Relaxed structures from a DFT study of these cases:
- Hf on Sc's site in Al3Sc (Pm-3m)
- Hf on Al's site in Al3Sc (Pm-3m)

They can include metastable forms and reference structures, such as a clean host or a free molecule. Learned potentials proposed many of the starting structures, and made any amorphous part.

A periodic cell (Al162HfSc53), relaxed in r2SCAN:
216
Lattice="12.2612 0 12.2612 0 12.2612 12.2612 -12.2612 0 12.2612" pbc="T T T"
Hf 0 0 0
Al -2.042 0 2.042
Al 2.042 0 2.042
Al 0 2.042 2.042
Sc -4.084 0 4.084
Sc 0 0 4.086
Sc 4.084 0 4.084
Sc 0 4.084 4.084
Al -6.131 0 6.131
Al -2.043 0 6.13
Al 2.043 0 6.13
Al 6.131 0 6.131
Al -4.088 2.043 6.13
Al 0 2.043 6.13
Al 4.088 2.043 6.13
Al -2.043 4.088 6.13
Al 2.043 4.088 6.13
Al 0 6.131 6.131
Sc -8.177 0 8.177
Sc -4.087 0 8.174
Sc 0 0 8.174
Sc 4.087 0 8.174
Sc 8.177 0 8.177
Al -6.131 2.043 8.173
Al -2.044 2.044 8.174
Al 2.044 2.044 8.174
Al 6.131 2.043 8.173
Sc -4.087 4.087 8.174
Sc 0 4.087 8.174
Sc 4.087 4.087 8.174
Al -2.043 6.131 8.173
Al 2.043 6.131 8.173
Sc 0 8.177 8.177
Al -10.219 0 10.219
Al -6.131 0 10.218
Al -2.044 0 10.217
Al 2.044 0 10.217
Al 6.131 0 10.218
Al 10.219 0 10.219
Al -4.088 2.044 10.218
Al 0 2.044 10.217
Al 4.088 2.044 10.218
Al -6.131 4.088 10.218
Al -2.044 4.088 10.218
Al 2.044 4.088 10.218
Al 6.131 4.088 10.218
Al -4.088 6.131 10.218
Al 0 6.131 10.218
Al 4.088 6.131 10.218
Al 0 10.219 10.219
Sc -8.176 0 12.261
Sc -4.087 0 12.261
Sc 0 0 12.261
Sc 4.087 0 12.261
Sc 8.176 0 12.261
Al -10.219 2.042 12.261
Al -6.131 2.043 12.261
Al -2.044 2.044 12.261
Al 2.044 2.044 12.261
Al 6.131 2.043 12.261
Al 10.219 2.042 12.261
Sc -8.177 4.084 12.261
Sc -4.087 4.087 12.261
Sc 0 4.087 12.261
Sc 4.087 4.087 12.261
Sc 8.177 4.084 12.261
Al -6.131 6.131 12.261
Al -2.043 6.131 12.261
Al 2.043 6.131 12.261
Al 6.131 6.131 12.261
Sc -4.084 8.177 12.261
Sc 0 8.176 12.261
Sc 4.084 8.177 12.261
Al -2.042 10.219 12.261
Al 2.042 10.219 12.261
Al -6.131 0 14.304
Al -2.044 0 14.305
Al 2.044 0 14.305
Al 6.131 0 14.304
Al -8.177 2.045 14.306
Al -4.088 2.044 14.305
Al 0 2.044 14.305
Al 4.088 2.044 14.305
Al 8.177 2.045 14.306
Al -10.217 4.084 14.306
Al -6.131 4.088 14.304
Al -2.044 4.088 14.305
Al 2.044 4.088 14.305
Al 6.131 4.088 14.304
Al 10.217 4.084 14.306
Al -8.173 6.13 14.304
Al -4.088 6.131 14.304
Al 0 6.131 14.304
Al 4.088 6.131 14.304
Al 8.173 6.13 14.304
Al -6.13 8.173 14.304
Al -2.045 8.177 14.306
Al 2.045 8.177 14.306
Al 6.13 8.173 14.304
Al -4.084 10.217 14.306
Al 0 10.219 14.303
Al 4.084 10.217 14.306
Sc -4.087 0 16.349
Sc 0 0 16.348
Sc 4.087 0 16.349
Al -10.217 2.045 16.346
Al -6.131 2.043 16.349
Al -2.044 2.044 16.349
Al 2.044 2.044 16.349
Al 6.131 2.043 16.349
Al 10.217 2.045 16.346
Sc -8.174 4.087 16.348
Sc -4.087 4.087 16.348
Sc 0 4.087 16.349
Sc 4.087 4.087 16.348
Sc 8.174 4.087 16.348
Al -10.218 6.13 16.349
Al -6.131 6.131 16.348
Al -2.043 6.131 16.349
Al 2.043 6.131 16.349
Al 6.131 6.131 16.348
Al 10.218 6.13 16.349
Sc -8.174 8.174 16.348
Sc -4.087 8.174 16.348
Sc 0 8.177 16.345
Sc 4.087 8.174 16.348
Sc 8.174 8.174 16.348
Al -6.13 10.218 16.349
Al -2.045 10.217 16.346
Al 2.045 10.217 16.346
Al 6.13 10.218 16.349
Al -2.043 0 18.393
Al 2.043 0 18.393
Al -4.088 2.043 18.393
Al 0 2.043 18.393
Al 4.088 2.043 18.393
Al -6.131 4.087 18.392
Al -2.043 4.088 18.393
Al 2.043 4.088 18.393
Al 6.131 4.087 18.392
Al -8.174 6.131 18.392
Al -4.087 6.131 18.392
Al 0 6.131 18.392
Al 4.087 6.131 18.392
Al 8.174 6.131 18.392
Al -10.218 8.173 18.393
Al -6.131 8.174 18.392
Al -2.043 8.173 18.391
Al 2.043 8.173 18.391
Al 6.131 8.174 18.392
Al 10.218 8.173 18.393
Al -8.173 10.218 18.393
Al -4.088 10.218 18.391
Al 0 10.218 18.391
Al 4.088 10.218 18.391
Al 8.173 10.218 18.393
Sc 0 0 20.437
Al -2.045 2.045 20.438
Al 2.045 2.045 20.438
Sc -4.087 4.087 20.435
Sc 0 4.084 20.439
Sc 4.087 4.087 20.435
Al -6.131 6.131 20.436
Al -2.043 6.13 20.434
Al 2.043 6.13 20.434
Al 6.131 6.131 20.436
Sc -8.174 8.174 20.435
Sc -4.087 8.174 20.435
Sc 0 8.174 20.435
Sc 4.087 8.174 20.435
Sc 8.174 8.174 20.435
Al -10.217 10.217 20.438
Al -6.131 10.218 20.434
Al -2.044 10.218 20.435
Al 2.044 10.218 20.435
Al 6.131 10.218 20.434
Al 10.217 10.217 20.438
Al -4.084 2.045 22.478
Al 0 2.042 22.48
Al 4.084 2.045 22.478
Al -2.045 4.084 22.478
Al 2.045 4.084 22.478
Al -4.088 6.13 22.479
Al 0 6.13 22.479
Al 4.088 6.13 22.479
Al -10.217 8.177 22.478
Al -6.131 8.173 22.479
Al -2.044 8.174 22.479
Al 2.044 8.174 22.479
Al 6.131 8.173 22.479
Al 10.217 8.177 22.478
Al -8.177 10.217 22.478
Al -4.088 10.218 22.479
Al 0 10.217 22.479
Al 4.088 10.218 22.479
Al 8.177 10.217 22.478
Sc 0 4.086 24.522
Al -2.043 6.13 24.522
Al 2.043 6.13 24.522
Sc -4.087 8.174 24.522
Sc 0 8.174 24.522
Sc 4.087 8.174 24.522
Al -6.131 10.218 24.522
Al -2.044 10.217 24.522
Al 2.044 10.217 24.522
Al 6.131 10.218 24.522
Al 0 6.13 26.565
Al -2.044 8.174 26.566
Al 2.044 8.174 26.566
Al -4.088 10.218 26.566
Al 0 10.217 26.566
Al 4.088 10.218 26.566
Sc 0 8.174 28.61
Al -2.044 10.218 28.61
Al 2.044 10.218 28.61
Al 0 10.218 30.654

A periodic cell (Al161HfSc54), relaxed in r2SCAN:
216
Lattice="12.2612 0 12.2612 0 12.2612 12.2612 -12.2612 0 12.2612" pbc="T T T"
Al -2.034 0.005 2.044
Al 2.034 0.005 2.044
Hf 0 2.044 2.044
Al -2.034 2.044 4.082
Al 2.034 2.044 4.082
Sc 0 4.15 4.15
Al -6.136 -0.001 6.133
Al -2.06 0.001 6.138
Al 2.06 0.001 6.138
Al 6.136 -0.001 6.133
Al -4.087 2.044 6.129
Al 0 2.044 6.126
Al 4.087 2.044 6.129
Al 0 6.147 6.147
Sc -8.173 0 8.173
Sc -4.089 0 8.175
Sc 0 0.004 8.17
Sc 4.089 0 8.175
Sc 8.173 0 8.173
Al -6.131 2.044 8.174
Al -2.048 2.044 8.18
Al 2.048 2.044 8.18
Al 6.131 2.044 8.174
Sc -4.089 4.087 8.175
Sc 0 4.083 8.17
Sc 4.089 4.087 8.175
Al -2.044 6.132 8.179
Al 2.044 6.132 8.179
Sc 0 8.174 8.174
Al -10.201 0.001 10.21
Al -6.125 -0.001 10.215
Al -2.042 0 10.218
Al 2.042 0 10.218
Al 6.125 -0.001 10.215
Al 10.201 0.001 10.21
Al -8.175 2.044 10.219
Al -4.084 2.044 10.219
Al 0 2.044 10.219
Al 4.084 2.044 10.219
Al 8.175 2.044 10.219
Al -6.125 4.088 10.215
Al -2.042 4.087 10.218
Al 2.042 4.087 10.218
Al 6.125 4.088 10.216
Al -4.086 6.131 10.217
Al 0 6.13 10.218
Al 4.086 6.131 10.217
Al -2.044 8.169 10.217
Al 2.044 8.169 10.217
Al 0 10.201 10.201
Sc 0 12.198 12.198
Sc -4.085 -0.001 12.261
Sc 0 -0.001 12.26
Sc 4.085 -0.001 12.261
Al -6.125 2.044 12.262
Al -2.042 2.044 12.264
Al 2.042 2.044 12.264
Al 6.125 2.044 12.262
Sc -8.156 4.094 12.255
Sc -4.085 4.088 12.261
Sc 0 4.088 12.26
Sc 4.085 4.088 12.261
Sc 8.156 4.094 12.255
Al -6.125 6.133 12.26
Al -2.042 6.13 12.261
Al 2.042 6.13 12.261
Al 6.125 6.133 12.26
Sc -4.089 8.173 12.261
Sc 0 8.178 12.265
Sc 4.089 8.173 12.261
Al -6.125 0.001 14.305
Al -2.042 0.002 14.305
Al 2.042 0.002 14.305
Al 6.125 0.001 14.305
Al -8.192 2.044 14.305
Al -4.081 2.044 14.305
Al 0 2.044 14.305
Al 4.081 2.044 14.305
Al 8.192 2.044 14.305
Al -6.125 4.086 14.305
Al -2.042 4.085 14.305
Al 2.042 4.085 14.305
Al 6.125 4.086 14.305
Al -8.175 6.129 14.305
Al -4.084 6.129 14.305
Al 0 6.13 14.305
Al 4.084 6.129 14.305
Al 8.175 6.129 14.305
Al -6.131 8.174 14.305
Al -2.048 8.168 14.305
Al 2.048 8.168 14.305
Al 6.131 8.174 14.305
Al -4.087 10.219 14.305
Al 0 10.223 14.305
Al 4.087 10.219 14.305
Sc -4.085 -0.001 16.349
Sc 0 -0.001 16.349
Sc 4.085 -0.001 16.349
Al -6.125 2.044 16.347
Al -2.042 2.044 16.346
Al 2.042 2.044 16.346
Al 6.125 2.044 16.347
Sc -4.085 4.088 16.349
Sc 0 4.088 16.349
Sc 4.085 4.088 16.349
Al -10.201 6.138 16.348
Al -6.125 6.133 16.349
Al -2.042 6.13 16.349
Al 2.042 6.13 16.349
Al 6.125 6.133 16.349
Al 10.201 6.138 16.348
Sc -8.173 8.175 16.349
Sc -4.089 8.173 16.349
Sc 0 8.178 16.344
Sc 4.089 8.173 16.349
Sc 8.173 8.175 16.349
Al -6.136 10.216 16.349
Al -2.06 10.21 16.348
Al 2.06 10.21 16.348
Al 6.136 10.216 16.349
Sc -8.156 4.094 16.355
Sc 8.156 4.094 16.355
Sc 0 12.198 16.411
Al -2.042 0 18.391
Al 2.042 0 18.391
Al -4.084 2.044 18.39
Al 0 2.044 18.391
Al 4.084 2.044 18.39
Al -10.201 4.086 18.4
Al -6.125 4.088 18.394
Al -2.042 4.087 18.391
Al 2.042 4.087 18.391
Al 6.125 4.088 18.394
Al 10.201 4.086 18.4
Al -8.166 6.134 18.395
Al -4.086 6.131 18.392
Al 0 6.13 18.391
Al 4.086 6.131 18.392
Al 8.166 6.134 18.395
Al -6.131 8.174 18.393
Al -2.044 8.169 18.393
Al 2.044 8.169 18.393
Al 6.131 8.174 18.393
Al -8.176 10.217 18.392
Al -4.095 10.215 18.395
Al 0 10.201 18.409
Al 4.095 10.215 18.395
Al 8.176 10.217 18.392
Sc 0 0.004 20.439
Al -2.048 2.044 20.43
Al 2.048 2.044 20.43
Sc -4.089 4.087 20.434
Sc 0 4.083 20.439
Sc 4.089 4.087 20.434
Al -6.131 6.132 20.435
Al -2.044 6.132 20.43
Al 2.044 6.132 20.43
Al 6.131 6.132 20.435
Sc -8.174 8.174 20.435
Sc -4.088 8.174 20.435
Sc 0 8.174 20.435
Sc 4.088 8.174 20.435
Sc 8.174 8.174 20.435
Al -6.131 10.216 20.435
Al -2.044 10.217 20.44
Al 2.044 10.217 20.44
Al 6.131 10.216 20.435
Al 0 2.044 22.484
Al -2.06 4.086 22.471
Al 2.06 4.086 22.471
Al -4.095 6.134 22.476
Al 0 6.147 22.462
Al 4.095 6.134 22.476
Al -6.131 8.174 22.478
Al -2.044 8.179 22.478
Al 2.044 8.179 22.478
Al 6.131 8.174 22.478
Al -8.166 10.215 22.476
Al -4.086 10.217 22.479
Al 0 10.218 22.48
Al 4.086 10.217 22.479
Al 8.166 10.215 22.476
Al -2.034 2.044 24.528
Al 2.034 2.044 24.528
Sc 0 4.15 24.459
Al -2.06 6.138 24.523
Al 2.06 6.138 24.523
Sc -4.089 8.175 24.522
Sc 0 8.17 24.527
Sc 4.089 8.175 24.522
Al -10.201 10.21 24.523
Al -6.125 10.216 24.521
Al -2.042 10.218 24.522
Al 2.042 10.218 24.522
Al 6.125 10.216 24.521
Al 10.201 10.21 24.523
Sc -8.156 12.255 24.516
Sc 8.156 12.255 24.516
Al -2.034 4.082 26.566
Al 2.034 4.082 26.566
Al 0 6.126 26.566
Al -2.048 8.18 26.566
Al 2.048 8.18 26.566
Al -4.084 10.219 26.566
Al 0 10.219 26.566
Al 4.084 10.219 26.566
Sc 0 8.17 28.605
Al -2.042 10.218 28.61
Al 2.042 10.218 28.61
Sc -8.156 12.255 28.616
Sc 8.156 12.255 28.616
Al -2.044 8.179 30.654
Al 2.044 8.179 30.654
Al 0 10.218 30.652
Al -2.044 10.217 32.692
Al 2.044 10.217 32.692
